Relaxed structures: amorphous Pb50Bi15W10Te25 oxide

A learned potential made each cell by melting and quenching, and DFT then relaxed it at 0 K.

A cell of the glass, with its volume free (Bi6O61Pb20Te10W4), relaxed in r2SCAN+rVV10:
101
Lattice="12.2017 0 0 0 12.2017 0 0 0 12.2017" pbc="T T T"
Pb 7.996 1.301 0.135
O 2.191 1.59 0.176
Pb 0.266 7.119 0.515
Pb 9.911 10.052 0.456
O 3.711 3.75 0.579
Te 8.454 6.818 0.634
O 12.063 3.855 0.759
O 7.498 10.39 0.765
Te 4.011 1.886 0.942
O 6.061 2.715 1.086
O 10.189 6.624 1.331
Pb 0.347 1.712 1.548
Pb 2.588 10.253 1.591
O 4.805 9.667 1.9
O 8.598 2.72 2.006
O 6.824 5.073 2.005
O 9.466 0.097 2.084
O 7.877 7.875 2.075
Pb 2.394 4.825 2.16
W 6.391 10.497 2.163
O 6.037 0.012 2.333
O 12.051 9.006 2.576
Te 6.989 3.32 2.766
O 1.859 2.764 2.913
O 2.575 12.028 2.884
Pb 10.518 4.893 3.095
O 2.373 8.707 3.197
O 0.303 6.446 3.565
W 9.698 0.899 3.67
O 11.014 2.115 3.688
O 3.983 5.342 3.731
O 7.123 10.007 3.729
Pb 9.578 9.273 3.76
W 0.705 8.153 3.899
O 8.289 4.49 4.017
Pb 7.328 6.578 4.04
O 9.648 6.933 4.231
Pb 4.207 7.701 4.251
Bi 2.41 1.181 4.408
O 8.228 1.49 4.542
O 4.38 2.084 4.508
O 10.3 11.751 4.674
Pb 5.872 0.351 5.057
O 2.095 7.424 5.317
O 11.969 8.809 5.286
Bi 4.099 4.113 5.504
Pb 0.621 4.257 5.833
O 10.617 4.649 5.814
O 6.133 4.628 5.899
O 3.649 11.945 5.94
Bi 8.436 3.932 6.113
O 9.262 8.94 6.102
Bi 10.249 6.917 6.28
O 4.184 6.498 6.522
O 3.944 9.171 6.474
O 8.309 6.018 6.722
Pb 7.031 9.423 6.814
O 6.573 1.422 6.949
Pb 10.703 10.579 6.907
O 8.362 11.355 7.074
Te 2.635 7.38 7.151
O 1.633 5.748 7.424
Te 3.675 10.802 7.439
Te 8.264 0.917 7.717
O 0.925 3.166 7.701
Pb 0.825 0.988 7.856
Bi 5.911 5.553 7.939
O 5.453 11.099 7.892
O 4.348 4.052 8.092
O 7.163 3.755 8.379
O 11.272 8.832 8.542
O 10.519 0.385 8.75
O 3.001 0.985 8.814
O 7.579 8.998 8.91
Pb 5.284 1.948 9.004
Pb 2.303 4.297 9.141
O 7.51 0.646 9.394
O 3.76 6.788 9.386
Pb 9.15 7.587 9.443
O 0.867 10.734 9.487
Te 0.552 8.916 9.673
Te 8.515 4.067 9.805
O 7.706 5.753 10.01
O 0.569 1.202 10.094
O 3.945 9.616 10.182
Pb 6.95 10.65 10.3
Te 10.929 0.175 10.568
Bi 2.427 0.146 10.672
W 4.004 7.942 10.785
O 9.276 11.177 10.844
O 0.164 5.749 10.879
O 7.424 3.25 11.076
Te 11.585 4.049 11.147
O 10.143 1.759 11.251
O 11.859 8.903 11.343
O 9.829 4.731 11.383
O 4.583 1.201 11.48
O 5.569 7.625 11.53
O 8.887 8.231 11.633
O 2.701 7.736 12.002
Pb 5.782 4.748 12.077

A cell of the glass, with its volume free (Bi6O61Pb20Te10W4), relaxed in r2SCAN+rVV10:
101
Lattice="12.2748 0 0 0 12.2748 0 0 0 12.2748" pbc="T T T"
O 6.794 5.263 0.14
O 0.914 7.957 0.227
Pb 1.413 10.391 0.168
Pb 8.049 11.575 0.225
Te 8.367 4.261 0.448
Pb 4.525 4.469 0.718
O 3.035 6.048 0.736
O 10.242 1.317 0.9
O 11.371 11.099 0.951
O 10.074 8.702 1.176
O 5.023 10.653 1.289
W 11.903 0.973 1.406
O 9.222 5.702 1.386
O 0.342 2.582 1.59
O 11.757 5.939 1.635
O 6.429 7.979 1.687
Pb 1.478 6.963 2.129
O 1.47 12.187 2.088
Pb 3.83 0.251 2.189
Bi 4.527 8.754 2.241
Te 10.723 9.989 2.341
O 4.797 5.722 2.845
O 0.158 9.44 2.88
W 10.571 5.681 3.069
O 11.585 0.513 3.225
Pb 7.706 8.252 3.54
O 2.66 3.923 3.649
O 9.559 4.253 3.579
O 3.266 10.756 3.559
Pb 7.17 4.301 3.667
O 10.077 7.233 3.705
Bi 1.179 11.387 4.027
O 5.475 8.893 4.139
W 3.879 5.089 4.238
O 11.975 5.306 4.167
Bi 0.404 3.113 4.305
O 4.629 1.083 4.376
Pb 9.616 0.869 4.533
O 7.431 6.276 4.477
O 1.831 1.218 4.756
O 3.131 6.412 5.173
O 5.071 4.255 5.263
O 7.875 2.866 5.415
Bi 4.647 10.487 5.466
O 10.834 2.425 5.595
Pb 1.326 8.03 5.619
Te 3.446 1.607 5.712
O 10.986 11.622 5.691
O 1.117 3.63 6.208
O 3.043 9.326 6.248
Pb 6.408 7.073 6.473
O 7.886 0.28 6.559
Bi 9.587 4.03 6.574
O 3.409 0.049 6.741
Te 6.962 1.86 6.831
Te 10.539 10.522 7.115
O 5.635 9.388 7.176
O 12.181 9.617 7.209
Pb 2.533 4.987 7.499
Pb 0.213 2 7.596
O 1.594 7.037 7.56
O 8.145 8.414 7.662
O 8.101 5.721 7.832
O 10.639 7.014 7.803
O 8.216 2.792 7.916
O 4.865 6.142 8.229
O 10.764 3.405 8.315
Pb 3.877 8.58 8.331
O 10.958 11.877 8.476
Pb 7.095 10.552 8.595
Te 9.008 7.128 8.705
O 6.384 0.898 8.923
O 1.087 4.001 9.024
Pb 0.095 8.117 8.987
Pb 2.45 11.566 9.159
O 1.883 1.359 9.478
Te 5.832 5.466 9.705
O 10.318 9.514 9.658
O 5 10.473 9.694
Te 11.778 4.597 9.861
Pb 9.248 2.178 9.998
O 0.603 10.434 10.191
O 6.151 7.199 10.32
Te 10.897 11.167 10.335
Te 5.632 1.544 10.51
O 8.944 11.755 10.514
O 4.307 4.962 10.717
O 11.709 2.9 10.751
O 7.055 2.581 11.09
O 9.21 4.491 11.079
Pb 2.449 6.766 11.053
Bi 1.476 2.376 11.249
O 0.582 5.333 11.283
W 4.89 10.435 11.545
O 3.47 11.656 11.471
O 6.035 0.099 11.65
O 6.752 9.903 11.597
O 3.997 8.915 11.788
O 0.546 0.609 12.018
Pb 11.143 7.084 12.058
Pb 7.579 7.73 12.08

A cell of the glass, with its volume free (Bi6O61Pb20Te10W4), relaxed in r2SCAN+rVV10:
101
Lattice="12.1177 0 0 0 12.1177 0 0 0 12.1177" pbc="T T T"
O 5.785 12.028 0.018
O 8.011 9.514 0.591
Pb 6.409 8.033 0.766
O 10.553 10.024 0.757
O 8.51 0.059 0.867
W 6.864 1.404 0.991
Pb 1.91 5.2 0.993
O 2.825 0.93 1.192
Bi 10.258 2.005 1.296
O 5.519 2.616 1.26
Te 4.867 10.903 1.31
O 10.516 4.273 1.446
O 4.456 5.089 1.833
O 2.61 7.524 1.765
Pb 9.86 8.037 1.849
O 8.156 2.382 1.864
O 0.845 2.886 1.876
O 11.964 6.952 2.021
O 0.18 0.139 2.112
O 5.835 9.649 2.347
O 6.191 0.167 2.391
W 1.532 1.306 2.358
Te 1.021 8.357 2.643
Te 4.38 3.554 2.974
Pb 7.927 10.714 3.044
Bi 11.448 4.816 3.328
Pb 3.806 6.932 3.64
O 2.088 10.305 3.597
O 10.574 2.782 3.697
O 11.066 9.09 3.688
O 9.47 0.366 3.757
O 3.06 4.647 3.965
O 2.046 1.34 4.058
O 5.804 3.856 4.101
O 9.832 5.952 4.104
Pb 7.571 5.822 4.214
O 1.557 7.455 4.214
Pb 11.562 11.295 4.409
Te 9.338 1.926 4.834
O 7.952 8.29 4.859
O 4.416 9.349 4.945
Te 3.129 10.699 5.092
O 6.961 11.142 5.278
Pb 10.149 8.031 5.458
O 0.568 3.938 5.573
Pb 2.738 3.544 5.868
O 10.559 1.165 6.043
Te 5.958 0.458 6.055
O 10.214 10.34 6.196
O 7.714 5.04 6.255
Bi 6.624 9.166 6.265
O 2.107 9.914 6.477
O 10.237 3.678 6.581
Pb 0.526 5.947 6.69
O 2.682 5.632 6.778
O 7.308 1.265 7.032
Pb 3.497 7.774 7.048
Te 11.808 2.71 7.142
O 5.151 11.528 7.37
Pb 6.144 3.682 7.482
Bi 9.195 5.245 7.737
Te 9.448 11.146 7.716
O 7.881 10.096 7.813
O 7.458 7.295 8.036
O 0.37 4.205 8.238
O 5.201 5.847 8.195
Bi 0.305 9.265 8.366
Te 2.476 0.036 8.552
O 10.882 2.224 8.818
O 11.286 7.212 8.786
O 2.149 7.981 8.752
O 7.978 3.929 8.872
O 10.39 10.168 8.983
O 5.289 8.721 9.07
W 6.11 7.108 9.188
O 0.986 11.228 9.223
O 2.167 1.656 9.452
Bi 3.256 4.941 9.466
Pb 8.732 1.84 9.638
O 4.886 3.548 9.609
Pb 5.863 10.909 9.795
O 3.639 11.434 9.847
Pb 12.042 3.229 10.433
O 10.836 5.226 10.436
O 4.364 6.511 10.536
O 0.192 8.824 10.537
W 11.59 6.989 10.564
O 7.015 6.789 10.692
Pb 2.862 8.301 10.918
Pb 3.882 1.85 11.099
O 1.12 6.357 11.133
O 7.037 1.923 11.4
O 9.797 2.826 11.398
O 10.689 0.063 11.457
O 3.181 4.101 11.537
O 10.278 7.406 11.705
Pb 5.544 4.66 11.787
Te 9.211 10.843 11.765
Pb 9.134 4.931 11.925
O 5.017 9.574 11.94
Pb 0.367 10.975 11.89

A cell of the glass, with its volume free (Bi6O61Pb20Te10W4), relaxed in r2SCAN+rVV10:
101
Lattice="12.3641 0 0 0 12.3641 0 0 0 12.3641" pbc="T T T"
O 3.155 4.387 0.075
O 1.478 9.877 0.052
O 6.561 4.785 0.279
Te 11.282 4.328 0.636
O 2.644 1.578 0.705
O 3.602 8.331 0.88
Pb 4.625 2.721 0.972
O 5.866 0.662 1.097
O 0.411 3.209 1.191
Pb 5.772 8.823 1.264
Pb 11.574 10.664 1.264
O 3.947 10.927 1.441
O 8.155 6.847 1.528
W 2.581 9.764 1.477
O 9.236 9.897 1.511
O 5.353 6.537 1.764
Te 6.918 5.543 2.018
O 1.404 10.988 2.465
Pb 1.612 1.043 2.59
O 8.007 12.179 2.566
O 11.878 8.894 2.727
Pb 8.309 2.025 3.007
O 2.266 8.712 3.029
Bi 5.482 12.237 3.065
Te 8.748 10.479 3.233
O 3.725 1.065 3.356
O 1.14 5.771 3.449
Pb 3.402 6.858 3.627
Te 10.892 7.501 3.563
O 10.401 11.322 3.624
O 5.216 8.764 3.663
O 6.301 1.683 4.006
Te 0.354 4.189 3.972
O 9.463 8.54 4.145
O 7.027 6.69 4.151
Pb 4.355 3.101 4.287
O 1.793 3.058 4.403
Pb 0.896 9.773 4.475
O 9.463 5.359 4.576
O 9.044 1.67 5.04
Te 6.385 8.265 5.041
O 6.675 4.288 5.062
O 11.857 7.739 5.18
Pb 10.502 0.15 5.649
W 7.994 5.42 5.561
O 2.556 8.113 5.578
O 0.047 4.699 5.778
O 4.998 7.26 5.901
O 8.953 10.866 6.066
Pb 7.197 2.128 6.312
O 4.021 2.255 6.356
O 6.512 12.227 6.542
O 2.91 5.078 6.605
O 7.757 6.932 6.605
O 5.013 9.733 6.675
Pb 0.84 6.569 6.772
Pb 3.935 12.243 6.916
O 8.491 4.364 6.981
W 3.619 8.65 6.979
Bi 2.188 3.083 7.072
Pb 10.655 3.869 7.303
Pb 9.765 8.026 7.346
O 1.716 0.638 7.384
Pb 4.873 5.483 7.486
Te 7.882 11.411 7.513
O 2.46 9.809 7.684
O 10.985 6.108 7.766
O 8.914 0.564 7.87
O 3.844 7.468 8.341
Te 0.485 0.075 8.685
O 11.092 9.856 8.733
O 3.263 3.223 9.007
O 4.298 0.476 9.066
Te 4.967 2.489 9.413
O 0.224 1.73 9.51
O 10.299 4.331 9.537
O 9.382 7.271 9.65
Pb 6.019 9.319 9.842
O 1.59 11.567 9.948
Te 10.884 6.075 9.992
O 5.48 4.314 10.084
Pb 1.839 9.242 10.098
Pb 10.154 1.909 10.275
W 10.419 10.249 10.334
O 3.898 9.85 10.436
O 8.646 10.049 10.401
Pb 7.703 4.131 10.798
O 10.817 11.92 10.825
O 6.028 11.355 11.034
O 7.653 1.831 11.06
Bi 3.901 11.973 11.062
O 4.56 1.975 11.17
O 12.337 4.755 11.509
O 6.629 7.882 11.509
Pb 4.523 5.94 11.607
O 11.101 9.162 11.581
Bi 1.706 3.038 11.716
O 9.916 5.864 11.734
Bi 8.758 7.826 11.965
Bi 7.474 0.045 12.18
O 10.233 2.919 12.358

A cell of the glass, with its volume free (Bi6O61Pb20Te10W4), relaxed in r2SCAN+rVV10:
101
Lattice="12.2502 0 0 0 12.2502 0 0 0 12.2502" pbc="T T T"
Pb 3.4 1.999 0.022
Pb 1.908 10.686 0.043
O 3.848 6.028 0.054
O 7.979 1.26 0.23
O 2.162 8.427 0.172
O 7.772 3.976 0.367
Pb 10.421 11.441 0.464
Bi 5.579 4.691 0.744
Pb 8.219 8.408 0.89
O 0.135 4.813 1.005
O 12.048 9.829 1.002
O 0.076 0.69 1.33
O 7.655 10.596 1.356
O 5.073 0.346 1.56
W 8.261 2.359 1.621
O 3.188 3.539 1.614
O 9.926 3.043 1.692
Pb 2.146 5.661 1.674
O 11.868 7.374 2.037
O 6.835 3.079 2.546
O 9.852 9.311 2.49
Pb 11.11 5.275 2.748
O 8.485 1.07 2.92
Te 5.515 7.509 2.852
O 4.299 8.912 2.965
Te 11.625 8.991 2.986
W 0.363 0.501 3.091
Te 4.417 11.752 3.125
O 1.587 11.483 3.282
Pb 8.281 11.025 3.412
O 0.957 2.059 3.776
Pb 3.083 3.097 3.817
O 4.522 6.308 3.909
O 6.882 8.223 3.895
O 11.124 12.195 3.885
O 4.086 1.118 4.034
O 0.804 5.153 4.042
O 6.066 11.492 3.985
Pb 6.773 1.879 4.577
O 10.971 7.983 4.652
Pb 2.722 8.421 4.749
Bi 8.688 7.099 5.151
O 8.419 3.272 5.48
O 3.439 10.512 5.514
Pb 10.476 2.48 5.768
O 6.61 5.978 5.821
Te 1.198 4.889 5.885
O 5.203 3.262 6.133
Pb 6.139 9.777 6.059
Te 4.745 5.927 6.2
O 4.367 7.79 6.327
O 8.431 8.776 6.333
Te 1.981 11.408 6.291
O 11.687 4.508 6.428
O 1.287 6.701 6.386
O 2.629 1.919 6.455
O 0.986 9.786 6.487
Pb 9.668 10.827 6.577
Pb 11.767 8.065 6.779
O 9.208 5.866 6.87
O 5.206 0.51 6.955
W 4.277 2.042 7.092
O 7.632 11.324 7.146
Bi 7.691 4.364 7.211
O 10.284 0.786 7.66
O 9.651 3.353 7.988
O 5.18 5.644 8.045
O 2.66 11.525 8.028
O 1.719 4.379 8.329
O 5.544 9.888 8.408
O 7.699 1.698 8.554
Pb 10.861 5.153 8.61
Bi 6.474 12.017 8.735
O 4.142 2.523 8.79
O 10.656 10.14 8.775
Bi 3.513 9.441 8.87
Te 9.509 1.763 9.086
Te 1.381 2.705 9.096
Pb 6.447 7.301 9.189
Te 12.121 11.24 9.296
O 11.805 2.991 9.379
O 8.344 5.5 9.485
Pb 3.784 4.963 10
O 4.288 7.552 9.971
Te 8.737 9.508 9.99
O 8.34 11.341 10.052
O 0.787 9.944 10.307
O 3.778 10.176 10.836
O 11.432 12.173 10.752
O 1.871 3.225 10.852
O 9.787 3.886 10.963
O 7.222 9.001 11.065
W 8.496 5.148 11.276
O 6.648 5.877 11.406
O 4.96 3.364 11.527
O 9.839 9.4 11.531
Pb 12.135 7.954 11.923
O 9.453 6.443 12.015
Bi 4.237 8.205 11.986
Pb 11.699 2.975 12.142
Pb 6.447 11.733 12.173

A cell of the glass, with its volume free (Bi6O61Pb20Te10W4), relaxed in r2SCAN+rVV10:
101
Lattice="12.2394 0 0 0 12.2394 0 0 0 12.2394" pbc="T T T"
O 6.204 7.049 0.03
O 3.507 8.661 0.115
Pb 2.129 4.474 0.237
Te 7.289 2.313 0.323
Te 7.814 6.053 0.253
O 8.961 7.571 0.331
Pb 11.32 7.007 0.716
Pb 4.202 0.696 1.005
O 1.553 6.737 0.963
O 10.258 4.721 1.124
O 10.973 10.827 1.076
O 0.304 3.349 1.197
O 1.199 9.376 1.242
W 10.17 0.182 1.407
O 8.437 12.039 1.45
O 10.26 2.216 1.655
Te 2.447 8.087 1.876
Bi 8.775 9.132 2.111
O 6.884 2.174 2.165
O 3.505 5.073 2.159
Pb 5.405 6.797 2.448
Pb 1.022 1.41 2.459
O 3.119 10.87 2.641
W 10.844 3.924 2.75
O 10.726 8.457 2.802
O 5.365 9.138 2.875
O 5.524 11.951 2.887
O 2.848 2.585 3.022
O 7.742 7.462 2.955
Pb 0.055 10.283 2.996
O 10.669 0.191 3.145
O 11.623 5.506 3.204
O 1.364 8.056 3.637
W 4.553 10.536 3.634
O 12.004 2.861 3.718
Bi 7.023 3.994 3.67
Pb 7.543 0.374 3.797
O 9.358 3.924 3.755
Te 2.922 4.311 3.771
O 8.36 9.993 4.141
O 4.656 4.016 4.517
Pb 11.523 7.264 4.567
O 4.324 6.74 4.789
O 6.967 2.48 5.041
Bi 7.223 8.18 4.972
O 3.664 9.843 5.121
O 1.514 12.139 5.136
O 7.158 5.682 5.201
O 5.771 11.186 5.169
Pb 4.575 1.692 5.519
Pb 2.674 7.858 5.711
O 9.179 7.97 5.814
Pb 12.215 1.767 6.039
O 2.262 2.587 5.96
Pb 9.506 10.165 6.106
Bi 5.179 5.528 6.388
Pb 9.129 5.554 6.43
O 2.848 5.243 6.785
Te 1.958 11.339 6.757
O 7.448 10.005 6.929
Te 5.729 10.815 7.05
O 5.505 7.764 7.171
O 3.589 12.148 7.241
O 6.233 0.372 7.331
Pb 8.721 1.505 7.329
O 0.398 3.733 7.268
O 4.471 2.952 7.462
Te 2.402 3.595 7.561
O 0.836 0.223 7.775
O 8.836 3.669 7.811
O 7.62 6.17 7.967
O 11.609 6.742 8.269
O 10.683 1.642 8.527
Pb 11.038 3.871 8.825
Te 6.515 7.602 8.76
O 9.196 11.393 8.992
Pb 5.086 1.32 9.085
O 5.486 6.11 9.313
Pb 7.113 4.289 9.355
O 1.985 7.481 9.441
O 7.612 1.362 9.52
Pb 11.333 12.122 9.605
W 0.274 7.031 9.76
O 6.428 10.984 9.782
O 4.852 8.623 9.944
Te 7.976 11.916 10.322
O 0.561 2.494 10.569
Te 1.986 1.272 10.673
O 8.322 5.615 10.745
O 0.204 5.555 10.807
Pb 3.885 6.789 10.832
O 11.796 8.327 10.757
Pb 1.844 10.135 11.376
O 3.885 11.321 11.511
O 3.205 2.328 11.606
Bi 5.369 9.826 11.604
O 10.537 0.811 11.842
Bi 10.986 3.016 11.94
O 6.121 0.958 11.97
O 1.374 0.26 12.129
O 6.312 3.829 12.158
